Relaxed crystal structures

Al4ZrN5 (R3m), relaxed in r2SCAN:
{"group": "R3m", "cell": {"a": 3.131, "c": 76.816}, "sites": [["Zr", "3a", 0, 0, 0.6864], ["Zr", "3a", 0, 0, 0.0557], ["Al", "3a", 0, 0, 0.761], ["Al", "3a", 0, 0, 0.1267], ["Al", "3a", 0, 0, 0.8258], ["Al", "3a", 0, 0, 0.1916], ["Al", "3a", 0, 0, 0.8907], ["Al", "3a", 0, 0, 0.2564], ["Al", "3a", 0, 0, 0.9555], ["Al", "3a", 0, 0, 0.3212], ["N", "3a", 0, 0, -0.0039], ["N", "3a", 0, 0, 0.3713], ["N", "3a", 0, 0, 0.7367], ["N", "3a", 0, 0, 0.1022], ["N", "3a", 0, 0, 0.8013], ["N", "3a", 0, 0, 0.1671], ["N", "3a", 0, 0, 0.8661], ["N", "3a", 0, 0, 0.2319], ["N", "3a", 0, 0, 0.931], ["N", "3a", 0, 0, 0.2967]]}

Al8Zr2N9 (P3m1), relaxed in r2SCAN:
{"group": "P3m1", "cell": {"a": 3.149, "c": 25.29}, "sites": [["Zr", "1c", "2/3", "1/3", 0], ["Zr", "1a", 0, 0, 0.1091], ["N", "1b", "1/3", "2/3", 0.0539], ["N", "1c", "2/3", "1/3", 0.1518], ["Al", "1c", "2/3", "1/3", 0.2262], ["N", "1a", 0, 0, 0.2491], ["Al", "1a", 0, 0, 0.3241], ["N", "1c", "2/3", "1/3", 0.3471], ["Al", "1c", "2/3", "1/3", 0.422], ["N", "1a", 0, 0, 0.4451], ["Al", "1a", 0, 0, 0.5199], ["N", "1c", "2/3", "1/3", 0.543], ["Al", "1c", "2/3", "1/3", 0.6179], ["N", "1a", 0, 0, 0.6409], ["Al", "1a", 0, 0, 0.7158], ["N", "1c", "2/3", "1/3", 0.7388], ["Al", "1c", "2/3", "1/3", 0.8138], ["N", "1a", 0, 0, 0.8361], ["Al", "1a", 0, 0, 0.9115]]}

Ga8Zr2N9 (P3m1), relaxed in r2SCAN:
{"group": "P3m1", "cell": {"a": 3.207, "c": 25.935}, "sites": [["Zr", "1c", "2/3", "1/3", 0], ["Zr", "1a", 0, 0, 0.1037], ["N", "1b", "1/3", "2/3", 0.05], ["N", "1c", "2/3", "1/3", 0.1448], ["Ga", "1c", "2/3", "1/3", 0.2193], ["N", "1a", 0, 0, 0.2437], ["Ga", "1a", 0, 0, 0.3189], ["N", "1c", "2/3", "1/3", 0.3433], ["Ga", "1c", "2/3", "1/3", 0.4185], ["N", "1a", 0, 0, 0.443], ["Ga", "1a", 0, 0, 0.5182], ["N", "1c", "2/3", "1/3", 0.5426], ["Ga", "1c", "2/3", "1/3", 0.6178], ["N", "1a", 0, 0, 0.6422], ["Ga", "1a", 0, 0, 0.7174], ["N", "1c", "2/3", "1/3", 0.7419], ["Ga", "1c", "2/3", "1/3", 0.8172], ["N", "1a", 0, 0, 0.8412], ["Ga", "1a", 0, 0, 0.9163]]}

Ga7Zr3N9 (P3m1), relaxed in r2SCAN:
{"group": "P3m1", "cell": {"a": 3.216, "c": 25.972}, "sites": [["Zr", "1c", "2/3", "1/3", 0], ["Zr", "1a", 0, 0, 0.0992], ["Zr", "1b", "1/3", "2/3", 0.2058], ["N", "1b", "1/3", "2/3", 0.0488], ["N", "1c", "2/3", "1/3", 0.1529], ["N", "1a", 0, 0, 0.2461], ["Ga", "1a", 0, 0, 0.3206], ["N", "1b", "1/3", "2/3", 0.3445], ["Ga", "1b", "1/3", "2/3", 0.4199], ["N", "1a", 0, 0, 0.4439], ["Ga", "1a", 0, 0, 0.5192], ["N", "1b", "1/3", "2/3", 0.5432], ["Ga", "1b", "1/3", "2/3", 0.6185], ["N", "1a", 0, 0, 0.6425], ["Ga", "1a", 0, 0, 0.7178], ["N", "1b", "1/3", "2/3", 0.7418], ["Ga", "1b", "1/3", "2/3", 0.8172], ["N", "1a", 0, 0, 0.8409], ["Ga", "1a", 0, 0, 0.9162]]}

Ga7Zr3N10 (R3m), relaxed in r2SCAN:
{"group": "R3m", "cell": {"a": 3.201, "c": 79.211}, "sites": [["Zr", "3a", 0, 0, 0.687], ["Zr", "3a", 0, 0, 0.0531], ["Zr", "3a", 0, 0, 0.4213], ["Ga", "3a", 0, 0, 0.1259], ["Ga", "3a", 0, 0, 0.8252], ["Ga", "3a", 0, 0, 0.1912], ["Ga", "3a", 0, 0, 0.8906], ["Ga", "3a", 0, 0, 0.2566], ["Ga", "3a", 0, 0, 0.956], ["Ga", "3a", 0, 0, 0.322], ["N", "3a", 0, 0, -0.0019], ["N", "3a", 0, 0, 0.3702], ["N", "3a", 0, 0, 0.7372], ["N", "3a", 0, 0, 0.1016], ["N", "3a", 0, 0, 0.8007], ["N", "3a", 0, 0, 0.1668], ["N", "3a", 0, 0, 0.8661], ["N", "3a", 0, 0, 0.2322], ["N", "3a", 0, 0, 0.9316], ["N", "3a", 0, 0, 0.2976]]}

Zr7Sn (P-6m2), relaxed in r2SCAN:
{"group": "P-6m2", "cell": {"a": 6.41, "c": 5.153}, "sites": [["Sn", "1a", 0, 0, 0], ["Zr", "3j", 0.4989, 0.5011, 0], ["Zr", "1d", "1/3", "2/3", 0.5], ["Zr", "3k", 0.8356, 0.1644, 0.5]]}

Zr7B10N2 (R-3m), relaxed in r2SCAN:
{"group": "R-3m", "cell": {"a": 3.182, "c": 69.349}, "sites": [["Zr", "3a", 0, 0, 0], ["Zr", "6c", 0, 0, 0.3726], ["Zr", "6c", 0, 0, 0.4233], ["Zr", "6c", 0, 0, 0.4745], ["B", "6c", 0, 0, 0.0645], ["B", "6c", 0, 0, 0.7314], ["B", "6c", 0, 0, 0.1156], ["B", "6c", 0, 0, 0.7822], ["B", "6c", 0, 0, 0.1667], ["N", "6c", 0, 0, 0.6851]]}

Zr7B10N2 (P-6m2), relaxed in r2SCAN:
{"group": "P-6m2", "cell": {"a": 3.172, "c": 23.276}, "sites": [["Zr", "1a", 0, 0, 0], ["Zr", "2g", 0, 0, 0.1517], ["Zr", "2i", "2/3", "1/3", 0.2721], ["Zr", "2i", "2/3", "1/3", 0.4237], ["B", "2h", "1/3", "2/3", 0.0756], ["B", "2i", "2/3", "1/3", 0.0774], ["B", "2g", 0, 0, 0.3464], ["B", "2h", "1/3", "2/3", 0.3484], ["B", "1b", 0, 0, 0.5], ["B", "1d", "1/3", "2/3", 0.5], ["N", "2h", "1/3", "2/3", 0.2118]]}

Zr7B10N2 (P-3m1), relaxed in r2SCAN:
{"group": "P-3m1", "cell": {"a": 3.167, "c": 23.528}, "sites": [["Zr", "1a", 0, 0, 0], ["Zr", "2c", 0, 0, 0.1242], ["Zr", "2c", 0, 0, 0.2738], ["Zr", "2c", 0, 0, 0.4246], ["B", "2d", "1/3", "2/3", 0.1987], ["B", "2d", "1/3", "2/3", 0.8025], ["B", "2d", "1/3", "2/3", 0.3492], ["B", "2d", "1/3", "2/3", 0.6509], ["B", "2d", "1/3", "2/3", 0.5], ["N", "2d", "1/3", "2/3", 0.0586]]}
